Relaxed crystal structures

CaSeO4 (Pnma), relaxed in r2SCAN:
{"group": "Pnma", "cell": {"a": 9.683, "b": 7.641, "c": 5.008}, "sites": [["Ca", "4a", 0, 0, 0], ["Se", "4c", 0.1846, 0.25, 0.5084], ["O", "4c", 0.13, 0.25, 0.8212], ["O", "4c", 0.3555, 0.25, 0.4934], ["O", "8d", 0.1298, 0.0702, 0.3684]]}

CaSO4 (Pnma), relaxed in r2SCAN:
{"group": "Pnma", "cell": {"a": 9.204, "b": 7.617, "c": 4.769}, "sites": [["Ca", "4a", 0, 0, 0], ["S", "4c", 0.1841, 0.25, 0.5222], ["O", "4c", 0.1377, 0.25, 0.821], ["O", "4c", 0.3461, 0.25, 0.5061], ["O", "8d", 0.1295, 0.089, 0.3896]]}
